Relaxed surfaces of GeTaSi5W2 (P4/nmm)

Miller indices refer to the conventional cell with roughly a = 3.2 Å, c = 24.0 Å. A slab's termination, or an adsorbate's site, needn't be the most stable one. Unless it was free, the lattice is the bulk crystal's, which may come from another functional.

A (001) slab (2 Ge, 10 Si, 2 Ta and 4 W atoms), relaxed in r2SCAN:
18
Lattice="3.2418 0 0 0 3.2418 0 0 0 37.4161" pbc="T T F"
Ge 2.431 2.431 7.462
Ta 0.81 0.81 8.902
Si 2.431 2.431 10.225
Si 0.81 0.81 11.552
W 2.431 2.431 12.872
Si 0.81 0.81 14.141
Si 2.431 2.431 15.472
W 0.81 0.81 16.763
Si 2.431 2.431 18.045
Si 0.81 0.81 19.371
W 2.431 2.431 20.653
Si 0.81 0.81 21.945
Si 2.431 2.431 23.275
W 0.81 0.81 24.544
Si 2.431 2.431 25.865
Si 0.81 0.81 27.191
Ta 2.431 2.431 28.514
Ge 0.81 0.81 29.954
